Relaxed point defects in Zn3N2 (Ia-3)

Each is one defect in a periodic cell, named by the atoms that it adds and removes. Nearby atoms may have rearranged, and its site needn't be the most stable one. Unless it was free, the lattice is the bulk crystal's, which may come from another functional.

Zn in place of one N atom (N31Zn49, charge +1, atomic moments summing to 1.3 μB), loosely relaxed in r2SCAN:
80
Lattice="0 0 -9.7159 0 9.7159 0 9.7159 0 0" pbc="T T T"
N 7.28 7.074 -9.648
N 2.413 7.375 -9.635
Zn 3.187 1.07 -8.871
Zn 1.526 5.826 -8.828
Zn 0.87 3.212 -8.65
Zn 6.198 3.607 -8.712
Zn 3.944 8.204 -8.599
Zn 5.83 6.213 -8.479
Zn 8.179 8.405 -8.399
Zn 8.344 1.543 -8.346
Zn 3.589 3.799 -8.335
Zn 8.554 5.723 -8.201
Zn 5.788 0.848 -8.145
Zn 1.268 8.42 -8.139
N 4.818 2.438 -7.492
N 2.235 4.809 -7.289
N 7.063 4.802 -7.29
N 9.613 7.216 -7.349
N 2.609 9.654 -7.307
N 7.336 0.077 -7.222
N 9.654 2.398 -7.126
N 4.848 7.272 -7.106
Zn 1.071 0.867 -6.508
Zn 3.702 5.767 -6.36
Zn 8.472 3.843 -6.246
Zn 6.063 8.65 -6.201
Zn 3.805 1.391 -6.133
Zn 1.021 6.187 -6.083
Zn 5.774 3.354 -6.018
Zn 1.398 3.594 -5.917
Zn 3.487 8.463 -5.869
Zn 6.34 5.966 -5.784
Zn 8.81 8.144 -5.814
Zn 8.177 1.103 -5.701
N 2.443 2.242 -4.906
N 4.843 4.842 -4.871
N 9.708 4.846 -4.872
N 2.428 7.067 -4.893
N 4.845 9.708 -4.873
N 9.709 9.706 -4.854
N 7.269 2.624 -4.845
N 7.244 7.441 -4.842
Zn 1.541 8.603 -4.051
Zn 6.206 1.23 -3.883
Zn 0.885 1.565 -3.902
Zn 3.354 3.714 -3.945
Zn 8.298 6.12 -3.802
Zn 8.668 3.522 -3.654
Zn 3.928 6.338 -3.725
Zn 5.916 8.301 -3.593
Zn 3.635 1.035 -3.53
Zn 1.222 5.841 -3.493
Zn 5.986 3.931 -3.376
Zn 8.673 8.864 -3.18
N 4.838 2.426 -2.635
N 0.034 7.279 -2.601
N 7.455 4.881 -2.451
N 2.369 9.612 -2.506
N 7.076 0.038 -2.444
N 0.083 2.496 -2.382
N 2.628 4.885 -2.447
N 4.874 7.255 -2.255
Zn 8.395 1.319 -1.637
Zn 3.93 8.849 -1.586
Zn 1.142 3.975 -1.516
Zn 6.115 5.915 -1.406
Zn 1.385 8.122 -1.416
Zn 1.508 1.268 -1.314
Zn 3.854 3.479 -1.255
Zn 5.736 1.507 -1.134
Zn 8.837 6.485 -1.06
Zn 3.502 6.088 -1.035
Zn 8.165 3.884 -0.9
Zn 6.54 8.654 -0.84
N 7.287 2.316 -0.105
N 2.402 2.609 -0.09
Zn 9.66 9.666 -0.078
N 4.845 4.846 -0.01
N 9.704 4.848 -0.002
N 4.856 9.708 -0.009

Zn in place of one N atom (N31Zn49, charge +3), relaxed in r2SCAN:
80
Lattice="0 0 -9.7159 0 9.7159 0 9.7159 0 0" pbc="T T T"
N 7.291 7.115 -9.687
N 2.444 7.376 -9.626
Zn 1.56 5.809 -8.855
Zn 3.238 1.098 -8.818
Zn 6.198 3.612 -8.698
Zn 0.898 3.24 -8.618
Zn 3.999 8.2 -8.606
Zn 5.845 6.213 -8.486
Zn 8.347 1.615 -8.356
Zn 3.613 3.818 -8.304
Zn 8.035 8.303 -8.322
Zn 5.809 0.861 -8.157
Zn 8.604 5.674 -8.198
Zn 1.36 8.347 -8.101
N 4.82 2.429 -7.483
N 9.606 7.26 -7.403
N 7.377 0.089 -7.272
N 2.233 4.82 -7.287
N 7.079 4.819 -7.299
N 2.586 9.66 -7.32
N 9.66 2.395 -7.131
N 4.874 7.282 -7.099
Zn 1.098 0.897 -6.476
Zn 3.711 5.775 -6.36
Zn 8.468 3.838 -6.234
Zn 6.078 8.677 -6.204
Zn 3.819 1.412 -6.103
Zn 1.018 6.197 -6.104
Zn 5.775 3.355 -6.005
Zn 1.413 3.613 -5.898
Zn 3.482 8.467 -5.877
Zn 6.344 5.983 -5.791
Zn 8.844 8.144 -5.822
Zn 8.2 1.109 -5.717
N 2.429 2.232 -4.896
N 4.848 4.847 -4.869
N 9.708 4.851 -4.871
N 2.417 7.078 -4.896
N 4.845 9.708 -4.865
N 9.711 9.708 -4.866
N 7.282 2.616 -4.842
N 7.271 7.461 -4.843
Zn 1.518 8.602 -4.041
Zn 6.213 1.23 -3.871
Zn 0.861 1.559 -3.906
Zn 3.355 3.711 -3.941
Zn 8.289 6.099 -3.816
Zn 3.927 6.343 -3.733
Zn 8.677 3.512 -3.638
Zn 5.9 8.289 -3.617
Zn 3.612 1.018 -3.518
Zn 1.23 5.845 -3.503
Zn 5.983 3.926 -3.373
Zn 8.625 8.816 -3.263
N 4.82 2.417 -2.638
N 0.029 7.291 -2.599
N 2.314 9.605 -2.458
N 7.116 0.028 -2.426
N 2.617 4.875 -2.434
N 7.462 4.873 -2.446
N 0.088 2.443 -2.339
N 4.874 7.27 -2.254
Zn 8.303 1.393 -1.681
Zn 3.895 8.843 -1.572
Zn 1.11 3.998 -1.517
Zn 1.616 1.36 -1.371
Zn 6.1 5.899 -1.427
Zn 1.393 8.038 -1.412
Zn 3.839 3.483 -1.249
Zn 5.674 1.518 -1.113
Zn 8.817 6.453 -1.091
Zn 3.513 6.079 -1.039
Zn 8.144 3.894 -0.873
Zn 6.455 8.625 -0.9
N 7.259 2.314 -0.111
N 2.396 2.586 -0.056
Zn 9.618 9.62 -0.096
N 4.851 4.845 -0.008
N 9.709 4.85 -0.005
N 4.85 9.711 -0.007

Zn in place of one N atom (N31Zn49, charge -1, atomic moments summing to 1.4 μB), loosely relaxed in r2SCAN:
80
Lattice="0 0 -9.7159 0 9.7159 0 9.7159 0 0" pbc="T T T"
N 7.229 7.014 -9.645
N 2.523 7.317 -9.636
Zn 3.223 1.074 -8.867
Zn 1.549 5.85 -8.806
Zn 6.187 3.629 -8.716
Zn 0.852 3.223 -8.644
Zn 3.953 8.219 -8.572
Zn 8.481 1.446 -8.506
Zn 5.764 6.199 -8.496
Zn 3.574 3.805 -8.344
Zn 8.13 8.379 -8.332
Zn 1.214 8.49 -8.286
Zn 5.85 0.903 -8.158
Zn 8.526 5.741 -8.203
N 4.795 2.434 -7.491
N 2.221 4.796 -7.274
N 7.05 4.804 -7.28
N 9.611 7.241 -7.343
N 2.598 9.633 -7.333
N 7.324 0.077 -7.188
N 9.64 2.381 -7.125
N 4.85 7.257 -7.086
Zn 1.074 0.845 -6.502
Zn 3.682 5.766 -6.356
Zn 8.467 3.837 -6.268
Zn 6.053 8.651 -6.179
Zn 3.802 1.374 -6.136
Zn 1 6.189 -6.09
Zn 5.768 3.363 -6.036
Zn 1.371 3.573 -5.911
Zn 3.445 8.464 -5.873
Zn 8.215 1.141 -5.757
Zn 6.333 5.975 -5.787
Zn 8.83 8.15 -5.762
N 2.442 2.228 -4.915
N 7.259 2.628 -4.869
N 4.83 4.833 -4.884
N 9.702 4.829 -4.897
N 2.422 7.052 -4.905
N 4.816 9.701 -4.886
N 7.243 7.43 -4.841
N 0.01 9.714 -4.84
Zn 1.525 8.543 -3.97
Zn 6.203 1.226 -3.943
Zn 0.918 1.542 -3.861
Zn 3.356 3.692 -3.949
Zn 8.651 3.526 -3.663
Zn 8.305 6.153 -3.746
Zn 3.923 6.334 -3.747
Zn 5.965 8.307 -3.557
Zn 3.628 1.008 -3.523
Zn 1.218 5.776 -3.51
Zn 5.966 3.929 -3.384
Zn 8.731 8.936 -3.091
N 4.814 2.427 -2.661
N 0.072 7.252 -2.675
N 7.045 0.073 -2.481
N 2.622 4.851 -2.457
N 7.426 4.867 -2.486
N 2.384 9.615 -2.472
N 0.081 2.513 -2.398
N 4.868 7.235 -2.293
Zn 8.382 1.392 -1.586
Zn 3.976 8.833 -1.567
Zn 1.14 3.947 -1.5
Zn 6.168 5.979 -1.419
Zn 3.835 3.445 -1.253
Zn 1.402 8.142 -1.333
Zn 1.434 1.192 -1.193
Zn 5.746 1.524 -1.171
Zn 3.537 6.051 -1.066
Zn 8.957 6.685 -0.957
Zn 8.149 3.973 -0.89
Zn 6.706 8.765 -0.746
Zn 9.467 9.467 -0.242
N 7.247 2.389 -0.107
N 2.387 2.597 -0.076
N 4.897 0.002 -0.002
N 4.82 4.811 -0.009
N 0 4.888 0

Zn in place of one N atom (N31Zn49, charge -3), loosely relaxed in r2SCAN:
80
Lattice="0 0 -9.7159 0 9.7159 0 9.7159 0 0" pbc="T T T"
N 7.341 7.141 -9.639
N 2.451 7.26 -9.599
Zn 0.275 0.271 -9.445
Zn 2.842 0.857 -9.075
Zn 0.646 2.826 -8.861
Zn 1.567 5.646 -8.839
Zn 6.138 3.68 -8.642
Zn 8.255 1.502 -8.493
Zn 5.881 6.3 -8.484
Zn 3.885 8.202 -8.503
Zn 8.328 8.546 -8.512
Zn 3.504 3.674 -8.298
Zn 5.657 0.877 -8.154
Zn 8.581 5.706 -8.213
Zn 1.226 8.25 -8.213
N 4.842 2.499 -7.407
N 7.268 0.112 -7.269
N 9.622 7.09 -7.282
N 2.315 4.834 -7.216
N 7.077 4.856 -7.247
N 2.726 9.631 -7.228
N 4.914 7.285 -7.061
N 9.633 2.49 -6.99
Zn 0.856 0.64 -6.889
Zn 3.762 5.794 -6.344
Zn 3.678 1.419 -6.22
Zn 8.51 3.964 -6.187
Zn 6.081 8.723 -6.188
Zn 5.802 3.375 -5.964
Zn 1.423 3.496 -6.041
Zn 1.081 6.132 -6.036
Zn 8.797 8.134 -5.871
Zn 8.205 1.212 -5.832
Zn 6.358 6.033 -5.774
Zn 3.528 8.505 -5.753
N 2.507 2.309 -4.88
N 2.474 7.07 -4.859
N 9.694 9.686 -4.915
N 7.289 2.656 -4.805
N 4.892 4.886 -4.83
N 9.71 4.915 -4.778
N 7.268 7.483 -4.799
N 4.939 9.703 -4.799
Zn 0.883 1.561 -4.07
Zn 1.507 8.572 -4.006
Zn 3.381 3.755 -3.922
Zn 6.303 1.232 -3.842
Zn 8.349 6.157 -3.792
Zn 3.95 6.352 -3.686
Zn 3.684 1.076 -3.583
Zn 8.73 3.526 -3.633
Zn 5.929 8.34 -3.559
Zn 6.04 3.941 -3.364
Zn 1.24 5.874 -3.415
Zn 8.68 8.89 -3.218
N 4.862 2.469 -2.643
N 0.082 7.335 -2.576
N 2.441 9.615 -2.624
N 0.121 2.44 -2.454
N 7.491 4.916 -2.451
N 7.143 0.076 -2.38
N 2.66 4.906 -2.43
N 4.922 7.261 -2.233
Zn 3.855 8.792 -1.583
Zn 1.507 1.217 -1.466
Zn 1.215 3.878 -1.516
Zn 8.552 1.205 -1.395
Zn 6.163 5.924 -1.374
Zn 3.965 3.526 -1.212
Zn 1.21 8.318 -1.166
Zn 5.712 1.501 -1.144
Zn 3.533 6.079 -0.994
Zn 8.894 6.495 -1.042
Zn 8.133 3.847 -0.917
Zn 6.503 8.676 -0.825
N 7.094 2.43 -0.098
N 2.493 2.721 -0.084
N 9.692 4.798 -0.027
N 4.922 4.935 -0.012
N 4.804 9.69 -0.027

Zn in place of one N atom (N31Zn49, charge +2, atomic moments summing to 0.6 μB), relaxed in r2SCAN:
80
Lattice="0 0 -9.7159 0 9.7159 0 9.7159 0 0" pbc="T T T"
N 7.269 7.087 -9.684
N 2.441 7.376 -9.629
Zn 1.553 5.808 -8.855
Zn 3.204 1.075 -8.838
Zn 6.192 3.614 -8.697
Zn 0.883 3.213 -8.638
Zn 3.995 8.198 -8.6
Zn 5.839 6.211 -8.486
Zn 8.351 1.621 -8.355
Zn 8.076 8.342 -8.396
Zn 3.6 3.806 -8.314
Zn 5.805 0.859 -8.161
Zn 8.587 5.698 -8.211
Zn 1.36 8.372 -8.106
N 4.821 2.431 -7.481
N 9.611 7.265 -7.406
N 7.38 0.086 -7.277
N 2.231 4.821 -7.285
N 7.077 4.822 -7.297
N 2.611 9.659 -7.294
N 9.657 2.412 -7.114
N 4.874 7.276 -7.095
Zn 1.079 0.879 -6.503
Zn 3.707 5.772 -6.359
Zn 8.465 3.852 -6.23
Zn 6.083 8.676 -6.211
Zn 3.806 1.403 -6.114
Zn 1.015 6.195 -6.106
Zn 5.773 3.357 -6.008
Zn 1.404 3.6 -5.909
Zn 3.486 8.465 -5.86
Zn 6.339 5.989 -5.792
Zn 8.833 8.152 -5.834
Zn 8.195 1.113 -5.72
N 2.428 2.233 -4.892
N 4.848 4.848 -4.868
N 9.707 4.847 -4.867
N 2.418 7.073 -4.894
N 4.848 9.707 -4.869
N 9.709 9.707 -4.869
N 7.279 2.621 -4.842
N 7.269 7.463 -4.844
Zn 1.508 8.589 -4.025
Zn 6.211 1.232 -3.877
Zn 0.863 1.547 -3.9
Zn 3.356 3.708 -3.943
Zn 8.295 6.1 -3.822
Zn 3.926 6.339 -3.728
Zn 8.678 3.501 -3.631
Zn 5.896 8.297 -3.616
Zn 3.613 1.017 -3.523
Zn 1.231 5.841 -3.505
Zn 5.989 3.926 -3.377
Zn 8.625 8.815 -3.237
N 4.823 2.42 -2.642
N 0.036 7.279 -2.617
N 7.465 4.874 -2.451
N 2.317 9.608 -2.459
N 7.091 0.034 -2.448
N 2.619 4.874 -2.439
N 0.084 2.43 -2.329
N 4.875 7.266 -2.255
Zn 8.329 1.327 -1.635
Zn 3.891 8.835 -1.568
Zn 1.115 3.99 -1.518
Zn 6.102 5.896 -1.42
Zn 1.353 8.065 -1.389
Zn 1.614 1.348 -1.336
Zn 3.854 3.487 -1.252
Zn 5.691 1.507 -1.126
Zn 8.814 6.482 -1.089
Zn 3.509 6.081 -1.041
Zn 8.149 3.889 -0.882
Zn 6.488 8.63 -0.899
N 7.257 2.32 -0.107
N 2.421 2.614 -0.057
N 4.848 4.848 -0.009
N 9.707 4.848 -0.008
N 4.848 9.709 -0.008
Zn 9.691 9.688 -0.027

Zn in place of one N atom (N31Zn49, charge -2, atomic moments summing to 0.7 μB), relaxed in r2SCAN:
80
Lattice="0 0 -9.7159 0 9.7159 0 9.7159 0 0" pbc="T T T"
N 7.34 7.12 -9.634
N 2.436 7.323 -9.617
Zn 0.263 0.239 -9.432
Zn 2.929 0.906 -9.035
Zn 0.736 2.988 -8.799
Zn 1.559 5.71 -8.841
Zn 6.175 3.646 -8.664
Zn 5.881 6.27 -8.473
Zn 3.924 8.202 -8.527
Zn 8.31 8.545 -8.501
Zn 8.28 1.53 -8.387
Zn 3.537 3.715 -8.324
Zn 8.565 5.727 -8.229
Zn 5.677 0.862 -8.146
Zn 1.275 8.264 -8.132
N 4.837 2.485 -7.432
N 7.074 4.845 -7.264
N 9.618 7.111 -7.292
N 7.267 0.102 -7.241
N 2.296 4.833 -7.243
N 2.696 9.624 -7.248
N 9.627 2.485 -7.054
N 4.898 7.273 -7.067
Zn 0.864 0.669 -6.819
Zn 3.747 5.78 -6.346
Zn 3.692 1.404 -6.207
Zn 8.496 3.945 -6.208
Zn 6.069 8.698 -6.183
Zn 5.783 3.369 -5.977
Zn 1.41 3.513 -6.026
Zn 1.071 6.138 -6.044
Zn 8.789 8.134 -5.866
Zn 8.168 1.166 -5.765
Zn 6.354 6.017 -5.776
Zn 3.513 8.496 -5.768
N 2.489 2.301 -4.887
N 2.462 7.069 -4.863
N 9.694 9.701 -4.921
N 7.279 2.655 -4.817
N 0.003 4.878 -4.804
N 4.884 4.878 -4.839
N 7.266 7.472 -4.797
N 4.908 9.711 -4.816
Zn 0.893 1.551 -4.017
Zn 1.506 8.572 -4.003
Zn 3.372 3.753 -3.939
Zn 6.271 1.239 -3.842
Zn 8.344 6.13 -3.804
Zn 3.946 6.349 -3.689
Zn 3.672 1.078 -3.561
Zn 8.714 3.507 -3.644
Zn 5.91 8.336 -3.571
Zn 6.029 3.946 -3.368
Zn 1.242 5.872 -3.439
Zn 8.65 8.864 -3.235
N 4.876 2.457 -2.632
N 0.077 7.331 -2.597
N 2.414 9.629 -2.599
N 7.124 0.063 -2.387
N 0.106 2.454 -2.424
N 2.666 4.913 -2.439
N 7.484 4.911 -2.449
N 4.911 7.264 -2.227
Zn 3.86 8.812 -1.587
Zn 1.207 3.913 -1.537
Zn 1.51 1.245 -1.405
Zn 8.549 1.172 -1.433
Zn 6.149 5.915 -1.372
Zn 3.951 3.512 -1.231
Zn 1.22 8.323 -1.229
Zn 5.768 1.489 -1.147
Zn 8.881 6.499 -1.064
Zn 3.522 6.092 -1.001
Zn 8.177 3.844 -0.942
Zn 6.503 8.65 -0.828
N 7.202 2.389 -0.097
N 2.485 2.71 -0.095
N 9.712 4.813 -0.03
N 4.9 4.905 -0.001
N 4.81 9.7 -0.024

One interstitial Zn atom (N64Zn97, charge +2), relaxed in r2SCAN:
161
Lattice="-9.7159 -9.7159 0 -9.7159 0 -9.7159 0 -9.7159 -9.7159" pbc="T T T"
Zn -11.089 -10.884 -18.43
Zn -18.296 -18.299 -18.297
Zn -13.587 -13.118 -18.23
Zn -15.763 -15.515 -17.974
N -12.356 -14.585 -17.002
N -11.979 -9.687 -16.998
N -9.669 -7.353 -16.88
N -14.584 -12.153 -16.808
Zn -15.787 -13.599 -16.011
Zn -13.377 -10.711 -16.001
Zn -15.515 -17.978 -15.761
Zn -13.6 -16.014 -15.783
Zn -8.483 -8.804 -15.787
Zn -10.702 -11.183 -15.731
Zn -17.977 -15.762 -15.512
Zn -13.145 -13.388 -15.544
Zn -11.179 -8.568 -15.462
N -12.154 -16.81 -14.581
N -14.594 -14.594 -14.593
N -17.002 -12.355 -14.586
N -12.177 -11.945 -14.571
N -7.298 -7.506 -14.571
N -9.716 -4.873 -14.579
N -9.748 -9.732 -14.527
Zn -13.119 -18.232 -13.583
Zn -16.013 -15.786 -13.595
Zn -11.161 -13.374 -13.629
Zn -8.266 -10.942 -13.59
Zn -13.151 -8.511 -13.613
Zn -10.711 -16.002 -13.376
Zn -15.544 -13.144 -13.389
Zn -13.629 -11.159 -13.375
Zn -10.701 -6.29 -13.357
Zn -8.738 -8.278 -13.294
Zn -13.388 -15.544 -13.145
Zn -18.234 -13.586 -13.115
Zn -8.513 -13.615 -13.149
Zn -10.928 -10.7 -13.095
Zn -6.042 -8.761 -13.126
N -14.584 -17.003 -12.355
N -9.709 -12.151 -12.355
N -16.811 -14.584 -12.151
N -11.946 -14.569 -12.176
N -12.357 -9.708 -12.15
N -7.492 -9.712 -12.15
N -2.611 -9.694 -12.12
N -11.953 -4.857 -12.142
N -9.685 -16.996 -11.977
N -4.856 -12.143 -11.953
N -14.569 -12.176 -11.947
N -9.741 -7.28 -11.925
Zn -8.569 -15.461 -11.174
Zn -13.375 -13.629 -11.159
Zn -15.729 -10.704 -11.184
Zn -6.049 -10.685 -11.173
Zn -10.924 -8.749 -11.156
Zn -8.525 -5.835 -11.172
Zn -10.881 -18.431 -11.089
Zn -10.702 -13.097 -10.927
Zn -8.75 -11.159 -10.922
Zn -18.433 -11.09 -10.879
Zn -13.588 -8.269 -10.943
Zn -3.907 -8.28 -10.916
Zn -5.832 -6.302 -10.919
Zn -10.669 -3.385 -10.901
Zn -11.183 -15.731 -10.705
Zn -16.004 -13.378 -10.708
Zn -6.293 -13.358 -10.698
Zn -13.095 -10.929 -10.7
Zn -3.383 -10.903 -10.666
Zn -8.287 -8.53 -10.677
Zn -11.172 -6.051 -10.686
N -2.473 -7.424 -9.787
N -7.354 -16.879 -9.667
N -4.874 -14.581 -9.713
N -9.734 -14.527 -9.747
N -12.149 -12.357 -9.706
N -16.999 -11.978 -9.684
N -7.283 -11.926 -9.738
N -14.528 -9.75 -9.733
N -9.724 -9.724 -9.723
N -4.874 -9.723 -9.727
N -12.15 -7.492 -9.713
N -7.303 -7.088 -9.727
N -9.729 -4.875 -9.722
N -4.875 -4.856 -9.717
N -12.121 -2.612 -9.692
Zn -15.785 -8.483 -8.807
Zn -6.35 -8.535 -8.774
Zn -13.126 -6.041 -8.761
Zn -8.227 -3.809 -8.845
Zn -8.279 -13.294 -8.734
Zn -11.158 -10.924 -8.746
Zn -3.471 -6.064 -8.748
Zn -15.462 -11.177 -8.568
Zn -8.807 -15.786 -8.482
Zn -13.615 -13.151 -8.509
Zn -5.835 -11.175 -8.523
Zn -10.676 -8.286 -8.53
Zn -8.774 -6.349 -8.534
Zn -1.351 -8.125 -8.365
Zn -10.942 -13.589 -8.268
Zn -8.529 -10.677 -8.287
Zn -13.295 -8.737 -8.277
Zn -6.073 -5.852 -8.282
Zn -10.917 -3.908 -8.279
Zn -3.811 -8.848 -8.223
Zn -8.358 -1.354 -8.116
N -9.712 -12.151 -7.492
N -14.573 -7.3 -7.504
N -4.873 -7.293 -7.487
N -16.878 -9.669 -7.351
N -9.784 -2.474 -7.425
N -7.508 -14.572 -7.297
N -11.927 -9.741 -7.279
N -7.088 -9.727 -7.301
N -7.489 -4.872 -7.292
N -2.634 -4.876 -7.291
N -9.727 -7.301 -7.088
N -4.87 -2.421 -7.08
Zn -13.358 -10.7 -6.288
Zn -8.535 -8.774 -6.349
Zn -10.92 -5.833 -6.302
Zn -1.211 -5.83 -6.264
Zn -6.056 -3.904 -6.311
Zn -5.853 -8.284 -6.073
Zn -3.905 -6.313 -6.054
Zn -8.747 -3.475 -6.064
Zn -8.761 -13.127 -6.041
Zn -10.686 -11.173 -6.049
Zn -8.283 -6.074 -5.851
Zn -6.301 -10.921 -5.834
Zn -11.177 -8.525 -5.833
Zn -3.41 -3.676 -5.819
Zn -6.261 -1.212 -5.83
N -12.145 -11.953 -4.856
N -14.581 -9.715 -4.871
N -9.723 -9.729 -4.874
N -4.856 -9.718 -4.875
N -7.292 -7.489 -4.871
N -2.423 -7.081 -4.868
N -9.718 -4.875 -4.855
N -4.864 -4.864 -4.863
N -7.289 -2.635 -4.878
Zn -8.277 -10.915 -3.908
Zn -6.314 -6.055 -3.902
Zn -1.438 -3.648 -3.864
Zn -8.849 -8.225 -3.809
Zn -5.817 -3.409 -3.676
Zn -3.864 -1.436 -3.647
Zn -6.065 -8.747 -3.476
Zn -10.902 -10.669 -3.382
Zn -3.676 -5.818 -3.411
N -9.695 -12.121 -2.608
N -4.878 -7.291 -2.635
N -7.423 -9.785 -2.474
N -7.082 -4.87 -2.42
Zn -8.113 -8.357 -1.356
Zn -3.648 -3.864 -1.436
Zn -5.826 -6.26 -1.212
N -0.01 -0.009 -0.007

One Zn vacancy (N64Zn95, charge -2), relaxed in r2SCAN:
159
Lattice="-9.7159 -9.7159 0 -9.7159 0 -9.7159 0 -9.7159 -9.7159" pbc="T T T"
Zn -11.169 -10.9 -18.45
Zn -13.609 -13.118 -18.235
Zn -15.773 -15.532 -17.995
N -12.349 -14.564 -17.01
N -11.978 -9.696 -17.023
N -14.595 -12.133 -16.809
N -9.704 -7.296 -16.768
Zn -15.773 -13.607 -16.02
Zn -13.377 -10.687 -16.013
Zn -15.446 -17.981 -15.825
Zn -13.603 -16.004 -15.781
Zn -10.703 -11.226 -15.783
Zn -8.468 -8.709 -15.705
Zn -17.955 -15.804 -15.54
Zn -13.14 -13.389 -15.541
Zn -11.13 -8.559 -15.535
N -16.857 -17.193 -14.674
N -9.793 -9.842 -14.663
N -12.173 -16.812 -14.565
N -14.58 -14.558 -14.578
N -9.723 -14.562 -14.577
N -17.009 -12.331 -14.577
N -12.179 -11.966 -14.587
N -9.694 -4.904 -14.556
Zn -8.288 -10.713 -13.656
Zn -13.229 -18.227 -13.589
Zn -16.047 -15.748 -13.621
Zn -11.149 -13.341 -13.571
Zn -13.13 -8.529 -13.613
Zn -10.421 -6.563 -13.488
Zn -10.711 -15.998 -13.379
Zn -15.544 -13.11 -13.379
Zn -13.588 -11.158 -13.375
Zn -6.289 -8.648 -13.208
Zn -13.408 -15.547 -13.131
Zn -18.247 -13.578 -13.131
Zn -8.511 -13.509 -13.113
Zn -10.871 -10.623 -13.128
N -14.609 -17.015 -12.358
N -9.764 -12.141 -12.306
N -11.966 -14.584 -12.155
N -16.8 -14.549 -12.151
N -7.448 -9.794 -12.11
N -12.353 -9.718 -12.14
N -2.635 -9.708 -12.149
N -11.976 -4.819 -12.089
N -9.727 -16.992 -11.951
N -4.856 -12.146 -11.958
N -14.574 -12.134 -11.944
N -9.769 -7.216 -11.82
Zn -8.532 -15.528 -11.163
Zn -13.382 -13.605 -11.158
Zn -6.013 -10.688 -11.18
Zn -10.885 -8.764 -11.164
Zn -8.551 -5.734 -11.158
Zn -10.932 -18.446 -11.148
Zn -15.783 -10.677 -11.146
Zn -8.272 -8.354 -11.074
Zn -10.691 -13.114 -10.877
Zn -18.472 -11.155 -10.873
Zn -8.731 -11.08 -10.944
Zn -13.597 -8.272 -10.922
Zn -3.919 -8.266 -10.921
Zn -5.848 -6.292 -10.929
Zn -10.722 -3.433 -10.93
Zn -11.16 -6.102 -10.76
Zn -11.174 -15.761 -10.687
Zn -16.02 -13.365 -10.671
Zn -6.337 -13.365 -10.683
Zn -13.148 -10.915 -10.679
Zn -3.402 -10.901 -10.693
N -7.313 -7.094 -9.758
N -9.72 -19.412 -9.707
N -7.291 -16.796 -9.724
N -9.732 -14.587 -9.704
N -4.882 -14.553 -9.712
N -12.183 -12.364 -9.699
N -7.319 -11.952 -9.699
N -16.996 -11.929 -9.709
N -9.782 -9.756 -9.707
N -14.585 -9.713 -9.713
N -4.875 -9.711 -9.718
N -12.16 -7.493 -9.701
N -2.435 -7.485 -9.723
N -4.868 -4.865 -9.72
N -9.712 -4.823 -9.695
N -12.152 -2.607 -9.703
Zn -11.187 -10.917 -8.758
Zn -6.399 -8.563 -8.836
Zn -13.125 -6.043 -8.763
Zn -8.293 -13.381 -8.735
Zn -16.035 -8.512 -8.732
Zn -3.431 -6.062 -8.743
Zn -8.288 -3.628 -8.725
Zn -10.655 -8.281 -8.55
Zn -8.767 -6.305 -8.557
Zn -8.751 -16.045 -8.505
Zn -13.643 -13.145 -8.511
Zn -5.849 -11.17 -8.534
Zn -15.579 -11.133 -8.482
Zn -0.981 -8.265 -8.484
Zn -10.929 -13.604 -8.256
Zn -8.548 -10.679 -8.312
Zn -13.343 -8.734 -8.311
Zn -3.706 -8.749 -8.279
Zn -6.081 -5.864 -8.285
Zn -10.921 -3.889 -8.296
Zn -8.563 -0.887 -8.202
N -9.72 -12.162 -7.47
N -14.533 -7.26 -7.54
N -4.857 -7.274 -7.476
N -9.708 -2.44 -7.509
N -7.491 -14.576 -7.286
N -16.821 -9.69 -7.253
N -11.962 -9.738 -7.269
N -7.114 -9.707 -7.304
N -7.48 -4.854 -7.285
N -2.637 -4.865 -7.277
N -9.727 -7.279 -7.103
N -4.87 -2.439 -7.078
Zn -13.406 -10.684 -6.306
Zn -8.548 -8.744 -6.311
Zn -10.91 -5.815 -6.305
Zn -1.195 -5.841 -6.311
Zn -6.059 -3.894 -6.29
Zn -8.745 -13.156 -6.053
Zn -10.703 -11.166 -6.055
Zn -5.856 -8.275 -6.085
Zn -3.875 -6.308 -6.041
Zn -8.744 -3.396 -6.041
Zn -6.313 -10.908 -5.849
Zn -11.194 -8.521 -5.821
Zn -8.276 -6.037 -5.826
Zn -3.422 -3.659 -5.822
Zn -6.324 -1.18 -5.805
N -9.728 -9.708 -4.86
N -4.869 -9.711 -4.867
N -7.289 -7.473 -4.859
N -4.864 -0.021 -4.868
N -12.118 -11.989 -4.826
N -2.391 -7.098 -4.837
N -4.847 -4.86 -4.846
N -7.321 -2.59 -4.822
Zn -8.283 -10.898 -3.879
Zn -6.28 -6.045 -3.886
Zn -1.46 -3.774 -3.891
Zn -8.758 -8.259 -3.67
Zn -5.836 -3.4 -3.671
Zn -3.89 -1.443 -3.678
Zn -10.93 -10.72 -3.412
Zn -6.052 -8.733 -3.428
Zn -3.57 -5.853 -3.416
N -9.705 -12.127 -2.603
N -4.847 -7.271 -2.636
N -7.48 -9.695 -2.434
N -7.102 -4.845 -2.434
Zn -3.7 -3.881 -1.443
Zn -5.825 -6.289 -1.202
Zn -8.284 -8.509 -0.981
